Relaxed structures from a DFT study of O at the asymmetric 104° grain boundary (2 -3 5)/(-1 0 -1) in MnP-type NiSi

They can include metastable forms and reference structures, such as a clean host or a free molecule. Learned potentials proposed many of the starting structures, and made any amorphous part.

A form of the boundary (Ni158O8Si158), relaxed in r2SCAN:
324
Lattice="8.2657 0 0.0032 -1.4951 15.2944 -0.01 -1.8255 7.701 30.5983" pbc="T T T"
Si 2.745 13.966 0.004
Si 3.788 9.49 0.284
Ni 2.851 11.6 0.321
Ni 6.912 11.557 0.306
Si -0.281 15.306 0.508
Ni 0.681 13.205 0.576
Ni 4.868 13.258 0.603
Si 0.911 8.219 0.787
Si 1.892 3.712 0.911
Ni 0.964 5.835 0.918
Ni 5.053 5.764 0.903
Si 0.786 10.846 0.861
Ni 7.119 7.436 1.251
Ni 3.025 7.48 1.275
Si 7.35 2.402 1.419
Si 7.172 5.047 1.398
Si 6.212 9.55 1.357
Ni 1.767 15.266 1.705
Ni 5.958 15.335 1.731
Si -1.342 13.237 1.821
Si 4.308 3.72 1.938
Ni 5.287 1.63 1.975
Ni 1.19 1.701 2.012
Si 4.092 11.918 2.332
Si 3.881 14.559 2.287
Si 5.099 7.436 2.454
Ni 0.009 9.505 2.569
Ni 4.191 9.552 2.575
Si 1.079 13.259 2.85
Si 2.185 6.157 2.948
Ni 2.03 11.159 2.891
Ni 6.21 11.212 2.9
Ni 6.384 3.71 3.063
Si 2.154 8.808 3.109
Si 3.243 1.658 3.189
Ni 2.266 3.757 3.177
Ni 0.133 5.374 3.406
Ni 4.31 5.413 3.428
Si -0.753 7.524 3.553
Si -1.048 15.659 3.744
Si 0.212 2.998 3.803
Ni 3.124 13.238 4.039
Si -0.003 11.182 4.104
Ni -0.943 13.297 4.093
Ni 5.134 14.896 4.205
Si 5.696 1.709 4.255
Ni 1.054 14.94 4.347
Si 6.367 5.417 4.537
Si 5.237 12.529 4.625
Ni 1.305 7.492 4.721
Ni 5.499 7.54 4.71
Si 5.422 9.913 4.651
Si 3.401 6.737 5.137
Si 3.484 4.076 5.154
Ni -0.737 9.17 5.191
Si 2.395 11.231 5.213
Ni 3.375 9.094 5.261
Ni 3.655 1.76 5.374
Ni 7.764 1.584 5.549
Ni 5.651 3.497 5.555
Si 3.122 14.934 5.551
Si 0.432 5.39 5.681
Ni 1.435 3.284 5.904
Si 0.17 16.286 6.05
Si 0.343 13.578 6.16
Ni 4.441 11.173 6.333
Ni 0.315 11.275 6.385
Si 5.626 14.824 6.425
Si 1.358 9.187 6.457
Ni 6.501 12.756 6.556
Ni 2.495 5.421 6.783
Ni 6.562 5.492 6.788
Si 6.742 7.815 6.848
Ni 2.436 12.868 6.818
Si 7.532 3.378 6.922
Ni 4.595 7.175 7.012
Ni 0.643 7.13 7.097
Si 6.514 10.41 7.083
O 0.322 15.011 7.302
Si 4.535 4.484 7.385
Si 3.991 9.322 7.728
Ni 3.66 15.066 7.7
Si 4.59 12.846 7.879
O 4.158 2.995 8.016
Si 5.587 16.489 8.119
Si 1.512 3.928 8.205
Si 2.851 6.97 8.35
Si 1.131 11.145 8.499
Si 1.554 14.601 8.528
Ni 5.88 14.369 8.736
Si 2.957 16.863 8.691
Ni 6.018 8.797 8.826
Ni 3.313 11.305 8.762
Ni -0.948 11.845 8.787
Ni 1.956 9.02 8.862
Si 7.103 5.055 8.969
Si -0.11 8.015 8.989
Ni -0.331 2.985 9.118
Ni 5.024 5.936 9.078
Ni 0.947 5.938 9.21
O 1.36 16.317 9.178
Ni 3.317 13.818 9.817
Ni 1.127 12.868 10.128
O 3.442 17.366 10.184
Ni 0.043 9.867 10.317
Ni 5.328 12.561 10.278
Si -0.864 13.779 10.294
Ni 4.118 9.666 10.375
Si 6.207 10.559 10.439
Ni -1.557 16.065 10.364
Ni 1.607 3.847 10.491
Ni 5.812 3.93 10.527
Ni 7.064 6.796 10.522
Si 0.493 16.933 10.547
Si 3.684 4.802 10.609
Ni 2.865 6.95 10.578
Si 5.011 7.643 10.679
Si 3.225 11.815 10.964
Si 4.921 14.823 10.953
Si 2.027 9.01 11.195
Si -0.563 2.88 11.344
Si 0.821 5.945 11.393
Si 2.18 14.34 11.726
Si 3.532 17.293 11.844
Si 0.942 11.298 11.882
Si -0.293 8.249 12.001
Si 6.671 5.176 12.081
Si 6.286 12.424 12.36
Si -0.619 15.518 12.373
Si 2.481 3.322 12.54
Si 5.064 9.438 12.528
Ni 0.123 13.366 12.547
Ni 4.208 13.293 12.596
Ni 1.527 16.381 12.593
Ni 5.509 16.38 12.614
Si 3.803 6.432 12.66
Ni -1.084 10.328 12.678
Ni 3 10.387 12.745
Ni 4.56 4.232 12.75
Ni 5.927 7.306 12.818
Ni 0.421 4.254 12.855
Ni 1.737 7.396 12.864
Ni 2.214 14.238 14.029
Ni 6.383 14.216 13.957
Ni -0.461 17.3 13.996
Ni 5.135 11.195 14.105
Ni 3.599 17.317 14.094
Ni 2.502 5.156 14.158
Ni 3.876 8.245 14.205
Ni 0.936 11.252 14.161
Si 4.319 15.115 14.202
Si 5.724 18.235 14.22
Ni 6.558 5.175 14.296
Ni -0.322 8.248 14.264
Si 3.064 12.117 14.291
Si 0.436 6.073 14.402
Si 1.805 9.135 14.412
Si 0.139 13.362 14.815
Si 1.526 16.402 14.874
Si 4.495 4.222 15.011
Si -1.102 10.352 14.961
Si 5.895 7.329 15.074
Si -0.938 15.647 15.52
Si 6.059 12.625 15.632
Si 0.462 18.755 15.583
Si 3.431 6.575 15.72
Si 4.817 9.614 15.778
Si 3.152 13.842 16.182
Si 4.521 16.903 16.192
Si 1.892 10.859 16.303
Ni 5.279 14.728 16.329
Ni -1.601 17.802 16.298
Si -0.767 4.742 16.374
Si 0.638 7.862 16.392
Ni 4.021 11.724 16.433
Ni 1.081 14.731 16.388
Ni 2.455 17.821 16.435
Ni 1.358 5.659 16.5
Ni -0.178 11.782 16.489
Ni 5.418 5.676 16.598
Ni 2.743 8.739 16.565
Ni -1.426 8.761 16.637
Ni 3.219 15.58 17.73
Ni 4.535 18.723 17.739
Ni 1.956 12.589 17.849
Ni -0.97 15.671 17.776
Ni 0.397 18.745 17.844
Ni 6.041 12.649 17.916
Si 1.154 16.544 17.934
Ni -0.552 6.597 17.98
Ni 3.43 6.595 18
Ni 4.834 9.61 18.047
Ni 0.749 9.683 17.998
Si -0.107 13.539 18.066
Si 2.476 19.654 18.054
Si 5.576 7.459 18.22
Si -1.329 10.552 18.233
Si -1.714 17.8 18.512
Si 5.25 14.727 18.593
Si 1.424 5.683 18.75
Si 4.015 11.678 18.712
Si 2.777 8.636 18.868
Si 4.136 17.032 19.201
Si 5.519 20.096 19.25
Si 2.93 13.966 19.399
Si 0.036 8.153 19.641
Si 1.731 11.161 19.63
Si -0.054 15.333 19.915
Si 4.464 6.043 20.047
Ni 2.092 16.026 20.016
Si 1.273 18.174 19.984
Ni -2.107 16.181 20.071
Ni -0.856 19.047 20.067
Ni 3.349 19.13 20.103
Ni 6.514 6.912 20.23
Si -1.25 12.418 20.155
Ni 0.839 13.311 20.219
Si 5.821 9.197 20.3
Ni -0.371 10.415 20.316
Ni 4.914 13.11 20.276
O 1.515 5.611 20.41
Ni 3.83 10.108 20.466
Ni 1.64 9.159 20.777
O 3.597 6.659 21.416
Ni 4.01 17.039 21.384
Ni -0.067 17.041 21.516
Ni 5.288 19.992 21.476
Si 5.067 14.962 21.604
Si -2.146 17.922 21.624
Ni 3.001 13.957 21.732
Ni 5.905 11.131 21.807
Ni 1.644 11.672 21.832
Ni -1.062 14.179 21.767
Si 2 6.113 21.902
Ni -0.923 8.607 21.858
Si 3.403 8.375 22.066
Si 3.826 11.832 22.094
Si 2.106 16.006 22.244
Si 3.445 19.048 22.388
Si -0.631 6.488 22.475
O 0.799 19.982 22.578
Si 0.367 10.131 22.714
Ni 1.297 7.911 22.894
Si 0.966 13.654 22.865
Si 0.421 18.493 23.208
O 4.635 7.966 23.291
Si -1.557 12.566 23.511
Ni 4.314 15.847 23.497
Ni 0.362 15.801 23.582
Si -1.786 15.161 23.745
Si -2.575 19.598 23.672
Ni 2.52 10.108 23.775
Ni -1.606 17.485 23.806
Ni 2.462 17.555 23.811
Ni -1.544 10.221 24.038
Si 3.598 13.789 24.137
Si -0.669 8.153 24.169
Ni 4.641 11.701 24.208
Ni 0.516 11.803 24.261
Si 4.614 9.398 24.434
Si 4.787 6.691 24.543
Ni 3.522 19.693 24.69
Si 4.525 17.587 24.912
Si 1.835 8.042 25.043
Ni -0.694 19.48 25.039
Ni -2.807 21.392 25.044
Ni 1.302 21.217 25.22
Ni 1.582 13.883 25.333
Si 2.561 11.746 25.38
Ni 5.694 13.806 25.403
Si 1.473 18.9 25.44
Si 1.556 16.24 25.457
Si -0.465 13.064 25.942
Ni -0.543 15.437 25.884
Ni 3.652 15.484 25.872
Si -0.28 10.448 25.968
Si -1.411 17.56 26.056
Ni 3.903 8.037 26.247
Si -0.739 21.267 26.338
Ni -0.177 8.08 26.389
Ni 5.9 9.679 26.501
Si 4.96 11.794 26.49
Ni 1.833 9.739 26.555
Si 6.005 7.318 26.849
Si 4.745 19.979 26.791
Si 5.71 15.453 27.041
Ni 0.647 17.564 27.165
Ni 4.824 17.602 27.188
Ni 2.691 19.22 27.416
Si 1.714 21.318 27.405
Si 2.803 14.168 27.485
Ni -1.427 19.266 27.53
Si 2.772 16.82 27.646
Si 3.878 9.717 27.744
Ni -1.253 11.765 27.693
Ni 2.927 11.818 27.703
Ni 0.766 13.425 28.019
Ni 4.948 13.472 28.025
Si -0.142 15.54 28.139
Si 1.076 8.418 28.307
Si 0.865 11.058 28.261
Ni -0.33 21.346 28.618
Ni 3.767 21.276 28.581
Si 0.649 19.256 28.656
Si 6.299 9.739 28.772
Ni -1.001 7.642 28.863
Ni 3.189 7.711 28.889
Si -1.255 13.427 29.237
Si -2.215 17.93 29.196
Si -2.394 20.574 29.175
Ni -2.162 15.541 29.342
Ni 1.932 15.496 29.319
Si 4.171 12.131 29.733
Ni 3.993 17.142 29.676
Ni -0.096 17.213 29.691
Si 3.065 19.265 29.683
Si 4.046 14.758 29.807
Ni 0.089 9.719 29.99
Ni 4.276 9.771 30.017
Si 5.238 7.671 30.085
Ni -1.955 11.419 30.288
Ni 2.106 11.376 30.273
Si 1.169 13.486 30.31
Si 2.211 9.01 30.589

A form of the boundary (Ni158O8Si158), relaxed in r2SCAN:
324
Lattice="8.2657 0 0.0068 -1.4951 15.2944 -0.0109 -1.7044 7.5012 30.5973" pbc="T T T"
Si 2.751 13.974 0.019
Si 3.806 9.494 0.3
Ni 2.864 11.608 0.345
Ni 6.932 11.565 0.322
Si -0.278 15.304 0.512
Ni 0.691 13.207 0.589
Ni 4.872 13.271 0.626
Si 0.907 8.215 0.792
Si 1.873 3.701 0.872
Ni 0.949 5.826 0.908
Ni 5.036 5.77 0.878
Si 0.8 10.847 0.867
Ni 7.125 7.43 1.256
Ni 3.016 7.482 1.264
Si 7.34 2.393 1.409
Si 7.147 5.036 1.387
Si 6.221 9.554 1.364
Ni 1.772 15.279 1.711
Si -1.327 13.244 1.849
Ni 5.961 15.33 1.754
Si 4.29 3.712 1.908
Ni 5.276 1.635 1.978
Ni 1.187 1.694 2.017
Si 3.878 14.571 2.325
Si 5.108 7.441 2.434
Si 4.099 11.927 2.354
Ni 0.009 9.509 2.566
Ni 4.199 9.546 2.589
Si 2.167 6.153 2.924
Ni 2.041 11.15 2.888
Ni 6.225 11.226 2.899
Si 1.101 13.262 2.862
Ni 6.356 3.704 3.077
Ni 2.24 3.774 3.126
Si 2.151 8.797 3.123
Si 3.242 1.674 3.214
Ni 0.102 5.376 3.378
Ni 4.307 5.417 3.373
Si -0.731 7.528 3.562
Si 0.191 2.999 3.75
Si -1.049 15.643 3.761
Si 0.007 11.172 4.105
Ni 3.14 13.231 4.08
Ni -0.902 13.292 4.136
Si 5.663 1.713 4.265
Ni 5.132 14.901 4.261
Ni 1.089 14.962 4.324
Si 6.328 5.404 4.549
Si 5.262 12.529 4.634
Ni 5.522 7.575 4.69
Si 5.447 9.93 4.653
Ni 1.334 7.453 4.752
Si 3.461 6.784 5.044
Si 3.47 4.062 5.07
Ni -0.722 9.158 5.212
Si 2.392 11.207 5.193
Ni 3.393 9.109 5.258
Ni 7.696 1.629 5.514
Ni 3.66 1.719 5.498
Ni 5.597 3.466 5.644
Si 0.364 5.426 5.652
Si 3.114 14.894 5.654
Ni 1.413 3.329 5.805
Si 0.116 16.307 5.977
Ni 4.444 11.161 6.347
Si 0.355 13.658 6.258
Ni 0.31 11.283 6.379
Si 1.372 9.185 6.463
Ni 6.513 12.746 6.549
Si 5.603 14.839 6.484
Ni 2.42 5.56 6.598
Ni 2.453 12.865 6.74
Ni 6.587 5.48 6.806
Si 7.625 3.4 6.911
Si 6.742 7.818 6.876
Ni 4.601 7.163 6.995
Ni 0.624 7.156 7.12
Si 6.517 10.397 7.085
O 0.102 15.1 7.119
Si 4.473 4.755 7.247
Si 2.478 17.127 7.692
Si 4.01 9.329 7.769
Ni 3.736 14.814 7.845
Si 4.733 12.712 7.974
O 3.63 3.458 8.129
Si 1.869 3.955 8.143
Si 5.664 16.574 8.205
Si 2.861 6.886 8.344
O 3.991 16.905 8.322
Si 1.083 11.015 8.475
Ni 5.987 14.363 8.734
Ni 6.026 8.774 8.849
Ni -0.957 11.823 8.808
Ni 1.985 8.952 8.857
Ni 3.246 11.349 8.877
Si 2.297 13.563 8.897
Si 7.143 4.952 8.96
Si -0.11 7.943 9.048
O 1.525 16.548 8.968
Ni 0.016 2.997 9.065
Ni 5.099 5.924 9.11
Ni 0.973 5.823 9.194
Ni 2.8 15.547 10.195
Ni 0.087 9.816 10.338
Ni 1.137 12.465 10.337
Ni 5.313 12.552 10.293
Si -0.778 13.683 10.318
Ni -1.441 16.004 10.322
Si 0.58 16.975 10.306
Ni 4.151 9.614 10.387
Ni 5.887 3.847 10.52
Si 6.238 10.523 10.462
Ni 1.72 3.879 10.555
Ni 7.098 6.654 10.557
Ni 2.927 6.776 10.572
Si 3.822 4.657 10.666
Si 5.052 7.581 10.704
Si 4.816 14.829 10.807
Si 3.314 11.73 11.121
Si 2.081 8.861 11.173
Si -0.489 2.79 11.281
Si 0.866 5.876 11.411
Si 2.237 14.051 11.707
Si 3.723 17.242 11.668
Si -0.248 8.145 12.022
Si 0.975 11.044 12.043
Si 6.749 5.065 12.136
Si -0.496 15.435 12.313
Si 6.336 12.32 12.378
Ni 1.625 16.307 12.45
Si 2.572 3.237 12.549
Si 5.079 9.318 12.559
Ni 0.167 13.249 12.555
Ni 4.297 13.282 12.572
Ni 5.67 16.273 12.597
Si 3.868 6.33 12.676
Ni -1.083 10.187 12.724
Ni 4.649 4.173 12.813
Ni 5.981 7.227 12.85
Ni 3.016 10.168 12.809
Ni 0.494 4.16 12.866
Ni 1.802 7.309 12.88
Ni -1.788 14.128 13.949
Ni 2.294 14.168 13.984
Ni -0.385 17.207 13.958
Ni 3.675 17.233 13.991
Ni 5.182 11.092 14.106
Ni 2.578 5.089 14.215
Ni 0.992 11.114 14.246
Si 3.119 12.023 14.234
Si 4.416 15.067 14.153
Si 5.79 18.128 14.18
Ni 6.639 5.084 14.333
Ni -0.277 8.118 14.309
Ni 3.909 8.094 14.255
Si 0.515 5.958 14.462
Si 1.843 8.987 14.506
Si 0.238 13.274 14.814
Si 1.615 16.318 14.75
Si -1.061 10.232 15.001
Si 4.574 4.132 15.051
Si 5.927 7.214 15.118
Si -0.836 15.563 15.486
Si 6.152 12.544 15.603
Si 0.517 18.644 15.553
Si 4.853 9.502 15.789
Si 3.476 6.458 15.853
Si 3.248 13.789 16.098
Si 4.577 16.818 16.141
Ni 1.182 14.683 16.348
Ni 5.368 14.658 16.294
Ni -1.548 17.692 16.27
Si -0.699 4.649 16.423
Si 1.972 10.753 16.37
Ni 4.099 11.662 16.358
Ni 2.513 17.687 16.389
Si 0.675 7.709 16.451
Ni -0.091 11.684 16.497
Ni 1.417 5.543 16.613
Ni 5.477 5.569 16.646
Ni 2.797 8.608 16.62
Ni 6.88 8.648 16.654
Ni 3.289 15.468 17.723
Ni 4.597 18.617 17.737
Ni 2.075 12.608 17.795
Ni -0.889 15.55 17.754
Ni 0.442 18.603 17.791
Ni 6.174 12.589 17.88
Si 1.224 16.446 17.928
Ni -0.579 6.503 18.006
Ni 0.795 9.494 18.032
Ni 4.925 9.527 18.048
Si 0.012 13.458 18.045
Si 2.519 19.539 18.054
Ni 3.466 6.47 18.154
Si -1.245 10.456 18.226
Si 5.587 7.341 18.29
Si -1.657 17.712 18.468
Si 4.116 11.732 18.56
Si 5.339 14.631 18.582
Si 1.368 5.535 18.936
Si 2.854 8.725 18.897
Si 4.226 16.9 19.193
Si 5.58 19.986 19.323
Si 3.01 13.915 19.43
Si 1.778 11.046 19.483
Si 0.275 7.947 19.796
Si 0.04 15.195 19.9
Si 1.269 18.119 19.937
Ni 2.165 16 20.032
Ni -2.006 16.122 20.046
Ni 3.371 18.897 20.049
Si -1.146 12.253 20.142
Ni -0.795 18.929 20.084
Ni 0.941 13.162 20.217
Si 4.511 5.801 20.297
Ni 6.532 6.773 20.281
Si 5.87 9.093 20.285
Ni -0.222 10.224 20.311
Ni 3.954 10.311 20.266
Ni 5.005 12.96 20.265
Ni 2.291 7.229 20.408
Ni 4.118 16.953 21.409
Ni -0.008 16.852 21.494
Ni 5.075 19.779 21.538
O 3.566 6.229 21.635
Si 5.202 14.833 21.556
Si -2.051 17.825 21.643
Si 2.795 9.213 21.706
Ni 1.845 11.427 21.727
Ni 3.107 13.825 21.746
Ni 6.048 10.954 21.796
Ni -0.935 14.002 21.754
Ni -0.895 8.414 21.869
Si 4.008 11.761 22.128
O 1.101 5.871 22.282
Si 2.231 15.89 22.259
Si -0.572 6.202 22.399
Si 3.222 18.821 22.46
O 1.461 19.318 22.475
Si 0.359 10.064 22.629
Ni 1.355 7.962 22.758
Si 1.081 13.448 22.835
Si 2.613 5.649 22.911
Si 0.618 18.021 23.356
O 4.99 7.676 23.484
Si -1.425 12.379 23.518
Ni 4.467 15.62 23.483
Ni 0.49 15.614 23.609
Si -1.651 14.958 23.728
Si -2.534 19.376 23.692
Ni -1.496 17.296 23.798
Ni 2.639 9.911 23.863
Ni 2.671 17.216 24.005
Si -0.512 7.937 24.119
Ni -1.422 10.03 24.054
Si 3.719 13.591 24.141
Ni 4.781 11.493 24.224
Si 4.736 9.118 24.345
Ni 0.647 11.615 24.257
Si 4.975 6.469 24.626
Ni 3.679 19.447 24.798
Si 1.977 7.882 24.95
Si 4.727 17.35 24.951
Ni -0.506 19.31 24.959
Ni -2.605 21.147 25.09
Ni 1.431 21.057 25.105
Ni 1.698 13.667 25.346
Si 2.699 11.569 25.411
Ni 5.813 13.618 25.392
Si 1.622 18.714 25.533
Si 1.63 15.992 25.56
Ni -0.431 15.201 25.913
Ni 3.757 15.324 25.851
Si -0.171 10.247 25.97
Si -0.356 12.846 25.95
Si -1.236 17.372 26.054
Ni 4.002 7.814 26.279
Ni -0.04 7.875 26.342
Si -0.571 21.064 26.338
Ni 1.952 9.545 26.523
Ni 5.993 9.484 26.467
Si 5.084 11.605 26.498
Si 6.14 7.133 26.843
Si 4.9 19.777 26.853
Si 5.822 15.248 27.042
Ni 0.784 17.359 27.231
Ni 4.99 17.4 27.225
Si 1.849 21.102 27.389
Si 2.94 13.979 27.48
Ni 2.851 19.002 27.478
Ni -1.265 19.072 27.527
Si 3.991 9.514 27.741
Ni -1.133 11.55 27.705
Ni 3.051 11.627 27.716
Si 2.925 16.623 27.679
Ni 0.892 13.23 28.014
Ni 5.082 13.267 28.037
Si 0.992 10.849 28.25
Si -0.016 15.335 28.169
Si 1.214 8.205 28.278
Ni -0.185 21.142 28.625
Ni 3.904 21.082 28.587
Si 0.801 19.064 28.695
Ni -0.87 7.447 28.849
Si 6.419 9.532 28.755
Ni 3.319 7.497 28.892
Si -1.13 13.222 29.24
Si -2.056 17.74 29.216
Si -2.248 20.383 29.194
Ni -2.034 15.346 29.347
Ni 2.075 15.294 29.339
Si 4.291 11.929 29.737
Ni 0.056 17.006 29.726
Ni 4.142 16.95 29.695
Si 3.218 19.075 29.731
Si 4.185 14.561 29.811
Ni 0.22 9.505 29.977
Ni 4.4 9.569 30.014
Si 5.37 7.472 30.091
Ni -1.841 11.212 30.282
Ni 2.227 11.169 30.258
Si 1.286 13.282 30.304
Si 2.34 8.802 30.585
